Relaxed crystal structures

PdCuC (P63/mmc), relaxed in r2SCAN:
{"group": "P6_3/mmc", "cell": {"a": 2.557, "c": 26.397}, "sites": [["Pd", "4e", 0, 0, 0.1211], ["Cu", "4f", "1/3", "2/3", 0.5385], ["C", "2b", 0, 0, 0.25], ["C", "2c", "1/3", "2/3", 0.25]]}

PdCuC (P3m1), relaxed in r2SCAN:
{"group": "P3m1", "cell": {"a": 3.076, "c": 4.18}, "sites": [["C", "1a", 0, 0, 0], ["Pd", "1b", "1/3", "2/3", 0.267], ["Cu", "1c", "2/3", "1/3", 0.7568]]}

PdCuC (P3), relaxed in r2SCAN:
{"group": "P3", "cell": {"a": 4.238, "c": 55.375}, "sites": [["Pd", "1a", 0, 0, 0.001], ["Cu", "1b", "1/3", "2/3", 0.0173], ["Pd", "1c", "2/3", "1/3", 0.0301], ["Cu", "1a", 0, 0, 0.0465], ["Pd", "1b", "1/3", "2/3", 0.0627], ["Cu", "1c", "2/3", "1/3", 0.0771], ["Pd", "1a", 0, 0, 0.0929], ["Cu", "1b", "1/3", "2/3", 0.1087], ["Pd", "1c", "2/3", "1/3", 0.1237], ["Cu", "1a", 0, 0, 0.1394], ["Pd", "1b", "1/3", "2/3", 0.1549], ["Cu", "1c", "2/3", "1/3", 0.1702], ["Pd", "1a", 0, 0, 0.1859], ["Cu", "1b", "1/3", "2/3", 0.2014], ["Pd", "1c", "2/3", "1/3", 0.2167], ["Cu", "1a", 0, 0, 0.2322], ["Pd", "1b", "1/3", "2/3", 0.2477], ["Cu", "1c", "2/3", "1/3", 0.2632], ["Pd", "1a", 0, 0, 0.2786], ["Cu", "1b", "1/3", "2/3", 0.2941], ["Pd", "1c", "2/3", "1/3", 0.3096], ["Cu", "1a", 0, 0, 0.3251], ["Pd", "1b", "1/3", "2/3", 0.3405], ["Cu", "1c", "2/3", "1/3", 0.356], ["Pd", "1a", 0, 0, 0.3715], ["Cu", "1b", "1/3", "2/3", 0.387], ["Pd", "1c", "2/3", "1/3", 0.4024], ["Cu", "1a", 0, 0, 0.4179], ["Pd", "1b", "1/3", "2/3", 0.4334], ["Cu", "1c", "2/3", "1/3", 0.4489], ["Pd", "1a", 0, 0, 0.4643], ["Cu", "1b", "1/3", "2/3", 0.4798], ["Pd", "1c", "2/3", "1/3", 0.4953], ["Cu", "1a", 0, 0, 0.5108], ["Pd", "1b", "1/3", "2/3", 0.5261], ["Cu", "1c", "2/3", "1/3", 0.5416], ["Pd", "1a", 0, 0, 0.5573], ["Cu", "1b", "1/3", "2/3", 0.5726], ["Pd", "1c", "2/3", "1/3", 0.588], ["Cu", "1a", 0, 0, 0.6038], ["Pd", "1b", "1/3", "2/3", 0.6189], ["Cu", "1c", "2/3", "1/3", 0.6345], ["Pd", "1a", 0, 0, 0.6506], ["Cu", "1b", "1/3", "2/3", 0.6647], ["Pd", "1c", "2/3", "1/3", 0.6807], ["Cu", "1a", 0, 0, 0.699], ["Pd", "1b", "1/3", "2/3", 0.71], ["Cu", "1c", "2/3", "1/3", 0.7255], ["C", "1a", 0, 0, 0.7678], ["C", "1b", "1/3", "2/3", 0.7675], ["C", "1c", "2/3", "1/3", 0.7665], ["C", "3d", 0.3318, -0.0012, 0.7674], ["C", "1a", 0, 0, 0.831], ["C", "1b", "1/3", "2/3", 0.831], ["C", "1c", "2/3", "1/3", 0.831], ["C", "3d", 0.6667, 0, 0.831], ["C", "1a", 0, 0, 0.8944], ["C", "1b", "1/3", "2/3", 0.8944], ["C", "1c", "2/3", "1/3", 0.8944], ["C", "3d", 0.3333, 0, 0.8944], ["C", "1a", 0, 0, 0.9588], ["C", "1b", "1/3", "2/3", 0.9575], ["C", "1c", "2/3", "1/3", 0.9576], ["C", "3d", 0.6652, 0, 0.958]]}

PdCu (Cmcm), relaxed in r2SCAN:
{"group": "Cmcm", "cell": {"a": 2.683, "b": 9.745, "c": 4.078}, "sites": [["Cu", "4c", 0, 0.0678, 0.25], ["Pd", "4c", 0, 0.3304, 0.25]]}

PdCuC (P-3), relaxed in r2SCAN:
{"group": "P-3", "cell": {"a": 4.236, "c": 55.466}, "sites": [["Cu", "2d", "1/3", "2/3", 0.0061], ["Pd", "2c", 0, 0, 0.0237], ["Cu", "2d", "2/3", "1/3", 0.0379], ["Pd", "2d", "1/3", "2/3", 0.053], ["Cu", "2c", 0, 0, 0.0696], ["Pd", "2d", "2/3", "1/3", 0.0843], ["Cu", "2d", "1/3", "2/3", 0.0998], ["Pd", "2c", 0, 0, 0.1155], ["Cu", "2d", "2/3", "1/3", 0.1309], ["Pd", "2d", "1/3", "2/3", 0.1463], ["Cu", "2c", 0, 0, 0.1618], ["Pd", "2d", "2/3", "1/3", 0.1772], ["Cu", "2d", "1/3", "2/3", 0.1928], ["Pd", "2c", 0, 0, 0.2081], ["Cu", "2d", "2/3", "1/3", 0.2236], ["Pd", "2d", "1/3", "2/3", 0.2393], ["Cu", "2c", 0, 0, 0.2543], ["Pd", "2d", "2/3", "1/3", 0.2701], ["Cu", "2d", "1/3", "2/3", 0.2859], ["Pd", "2c", 0, 0, 0.3003], ["Cu", "2d", "2/3", "1/3", 0.3165], ["Pd", "2d", "1/3", "2/3", 0.3329], ["Cu", "2c", 0, 0, 0.3456], ["Pd", "2d", "2/3", "1/3", 0.3619], ["C", "2c", 0, 0, 0.4053], ["C", "2d", "1/3", "2/3", 0.4052], ["C", "2d", "2/3", "1/3", 0.404], ["C", "6g", 0.3319, -0.0015, 0.4049], ["C", "2c", 0, 0, 0.4683], ["C", "2d", "1/3", "2/3", 0.4683], ["C", "2d", "2/3", "1/3", 0.4683], ["C", "6g", 0.6667, 0, 0.4683]]}

PdCuC (P1), relaxed in r2SCAN:
{"group": "P1", "cell": {"a": 4.238, "b": 4.239, "c": 55.343, "alpha": 90.39, "beta": 89.23, "gamma": 119.99}, "sites": [["Pd", "1a", 0, 0, 0.001], ["Cu", "1a", 0.3304, 0.6666, 0.0173], ["Pd", "1a", 0.6616, 0.3333, 0.0302], ["Cu", "1a", -0.0078, 0.0003, 0.0465], ["Pd", "1a", 0.3227, 0.6673, 0.0627], ["Cu", "1a", 0.6533, 0.3337, 0.0772], ["Pd", "1a", -0.0161, 0.0005, 0.093], ["Cu", "1a", 0.3144, 0.6672, 0.1088], ["Pd", "1a", 0.645, 0.3338, 0.1238], ["Cu", "1a", -0.0245, 0.0004, 0.1395], ["Pd", "1a", 0.3061, 0.667, 0.155], ["Cu", "1a", 0.6366, 0.3336, 0.1703], ["Pd", "1a", -0.0328, 0.0002, 0.186], ["Cu", "1a", 0.2977, 0.6668, 0.2015], ["Pd", "1a", 0.6284, 0.3334, 0.2168], ["Cu", "1a", -0.0411, 0.0001, 0.2324], ["Pd", "1a", 0.2895, 0.6667, 0.2479], ["Cu", "1a", 0.6202, 0.3333, 0.2634], ["Pd", "1a", -0.0492, 0, 0.2788], ["Cu", "1a", 0.2814, 0.6666, 0.2943], ["Pd", "1a", 0.612, 0.3333, 0.3098], ["Cu", "1a", -0.0573, -0.0001, 0.3253], ["Pd", "1a", 0.2733, 0.6666, 0.3407], ["Cu", "1a", 0.604, 0.3333, 0.3562], ["Pd", "1a", -0.0654, -0.0001, 0.3718], ["Cu", "1a", 0.2653, 0.6666, 0.3872], ["Pd", "1a", 0.5959, 0.3332, 0.4027], ["Cu", "1a", -0.0734, -0.0001, 0.4182], ["Pd", "1a", 0.2573, 0.6666, 0.4337], ["Cu", "1a", 0.5879, 0.3332, 0.4492], ["Pd", "1a", -0.0814, -0.0002, 0.4646], ["Cu", "1a", 0.2492, 0.6665, 0.4801], ["Pd", "1a", 0.5799, 0.3331, 0.4956], ["Cu", "1a", -0.0895, -0.0002, 0.5112], ["Pd", "1a", 0.2412, 0.6664, 0.5265], ["Cu", "1a", 0.5718, 0.333, 0.542], ["Pd", "1a", -0.0976, -0.0004, 0.5577], ["Cu", "1a", 0.2331, 0.6662, 0.573], ["Pd", "1a", 0.5637, 0.3328, 0.5884], ["Cu", "1a", -0.1057, -0.0006, 0.6043], ["Pd", "1a", 0.2249, 0.666, 0.6193], ["Cu", "1a", 0.5555, 0.3325, 0.6349], ["Pd", "1a", -0.114, -0.0009, 0.651], ["Cu", "1a", 0.2168, 0.6656, 0.6651], ["Pd", "1a", 0.5473, 0.3322, 0.6812], ["Cu", "1a", -0.1226, -0.0013, 0.6994], ["Pd", "1a", 0.2087, 0.6653, 0.7105], ["Cu", "1a", 0.5392, 0.3318, 0.726], ["C", "1a", 0.8648, -0.0019, 0.7683], ["C", "1a", 0.1981, 0.6648, 0.768], ["C", "1a", 0.5317, 0.3314, 0.767], ["C", "1a", 0.1966, -0.0031, 0.7678], ["C", "1a", 0.5319, 0.6664, 0.7678], ["C", "1a", 0.8661, 0.331, 0.7678], ["C", "1a", 0.1871, -0.0018, 0.8315], ["C", "1a", 0.5205, 0.6648, 0.8315], ["C", "1a", 0.8538, 0.3315, 0.8315], ["C", "1a", 0.5205, -0.0018, 0.8315], ["C", "1a", 0.8538, 0.6648, 0.8315], ["C", "1a", 0.1872, 0.3315, 0.8315], ["C", "1a", 0.8428, -0.0013, 0.895], ["C", "1a", 0.1762, 0.6654, 0.895], ["C", "1a", 0.5095, 0.3321, 0.895], ["C", "1a", 0.5095, -0.0013, 0.895], ["C", "1a", 0.8428, 0.6654, 0.895], ["C", "1a", 0.1761, 0.3321, 0.895], ["C", "1a", 0.8304, -0.0022, 0.9593], ["C", "1a", 0.1648, 0.663, 0.9582], ["C", "1a", 0.4997, 0.3326, 0.9583], ["C", "1a", 0.1658, -0.0022, 0.9594], ["C", "1a", 0.4971, 0.6631, 0.9582], ["C", "1a", 0.8318, 0.3325, 0.9582]]}

PdCuC (P-1), relaxed in r2SCAN:
{"group": "P-1", "cell": {"a": 4.245, "b": 5.033, "c": 26.688, "alpha": 86.66, "beta": 96.33, "gamma": 89.91}, "sites": [["Pd", "2i", 0.0126, 0.5854, 0.1545], ["Pd", "2i", 0.0754, 0.9129, 0.2461], ["Pd", "2i", 0.1388, 0.2187, 0.3384], ["Pd", "2i", 0.2025, 0.5206, 0.4311], ["Pd", "2i", 0.2661, 0.8233, 0.5233], ["Pd", "2i", 0.3302, 0.1252, 0.616], ["Pd", "2i", 0.3941, 0.429, 0.7079], ["Pd", "2i", 0.4589, 0.7314, 0.8003], ["Cu", "2i", 0.0108, 1.0819, 0.1561], ["Cu", "2i", 0.0738, 0.4143, 0.2465], ["Cu", "2i", 0.1384, 0.7184, 0.3389], ["Cu", "2i", 0.2022, 1.0204, 0.431], ["Cu", "2i", 0.2663, 0.3224, 0.5237], ["Cu", "2i", 0.3296, 0.6252, 0.6156], ["Cu", "2i", 0.3933, -0.071, 0.7085], ["Cu", "2i", 0.4567, 0.2286, 0.8014], ["C", "2i", -0.0375, 0.5131, 0.9316], ["C", "2i", -0.0368, 0.0121, 0.9328], ["C", "2i", 0.1305, 0.2631, 0.9318], ["C", "2i", 0.1309, 0.7638, 0.9326], ["C", "2i", 0.3696, 0.9879, 0.065], ["C", "2i", 0.3704, 0.4876, 0.0656], ["C", "2i", 0.5331, 0.2376, 0.0653], ["C", "2i", 0.5329, 0.7378, 0.0655]]}
